Relaxed point defects in BaSrTiPdO6 (F-43m)

Each is one defect in a periodic cell, named by the atoms that it adds and removes. Nearby atoms may have rearranged, and its site needn't be the most stable one. Unless it was free, the lattice is the bulk crystal's, which may come from another functional.

One O vacancy (Ba8O47Pd8Sr8Ti8), relaxed in r2SCAN+rVV10:
79
Lattice="-7.8948 7.8948 0 7.8948 0 7.8948 0 7.8948 -7.8948" pbc="T T T"
O 0.114 7.873 -5.988
Sr -2.047 9.921 -5.868
O -3.95 11.835 -5.939
Sr -5.92 13.742 -5.848
O 0.003 5.898 -3.952
Pd 0.004 7.897 -3.959
O -3.95 9.851 -3.954
O -0.024 9.892 -3.955
O -1.998 7.89 -3.945
O 1.988 7.916 -3.903
O -5.947 11.842 -3.947
Pd -3.957 11.842 -3.947
O -1.965 11.842 -3.947
Ti -0.022 11.842 -3.947
O -3.95 13.834 -3.941
O 0.003 3.943 -1.996
Ba 1.972 5.933 -1.961
O -4.052 7.907 -2.014
O 0.02 7.902 -1.978
O 3.959 7.893 -1.997
Sr 1.969 9.846 -1.951
Sr -5.92 9.942 -2.047
O -3.95 11.849 -1.956
O -0.024 11.85 -1.998
Sr -2.047 13.763 -2.027
Sr -1.987 5.953 -1.942
Ba -1.998 9.839 -1.944
O 0.114 1.907 -0.022
O -1.998 3.95 -0.005
Pd 0.004 3.936 0.002
Ti 3.922 3.922 0.007
O 1.988 3.992 0.021
O -4.052 5.88 0.012
O 0.02 5.917 0.007
O 3.959 5.898 -0.002
Pd -4.157 7.895 0
O -1.8 7.895 0
Ti -0.034 7.895 0
O 1.991 7.895 0
Pd 3.929 7.895 0
O 5.945 7.895 0
Ti 7.713 7.895 0
O -4.052 9.909 -0.012
O 0.02 9.873 -0.007
O 3.959 9.892 0.002
O -1.998 11.84 0.005
O 1.988 11.798 -0.021
Pd 0.004 11.853 -0.002
O 0.114 13.883 0.022
Ba -1.998 5.951 1.944
Sr -1.987 9.836 1.942
Ba 1.967 2.009 2.009
O -0.024 3.94 1.998
O 3.955 3.944 1.957
Sr 1.969 5.944 1.951
Ba 5.899 5.903 1.992
O -4.052 7.883 2.014
O 0.02 7.887 1.978
O 3.959 7.897 1.997
Ba 1.972 9.856 1.961
O 0.003 11.847 1.996
Ti 3.922 0.007 3.922
O 3.955 1.957 3.944
O 1.947 3.947 3.947
Pd 3.944 3.947 3.947
O 5.94 3.947 3.947
Ti 7.872 3.947 3.947
O -1.998 7.899 3.945
O 1.988 7.874 3.903
O -0.024 5.897 3.955
O 3.955 5.937 3.951
Pd 0.004 7.893 3.959
Ti 3.922 7.888 3.973
O 0.003 9.891 3.952
Ba 5.899 1.992 5.903
O 3.955 3.951 5.937
Ba 1.967 5.886 5.886
O 0.114 7.917 5.988
Ti 3.922 3.973 7.888
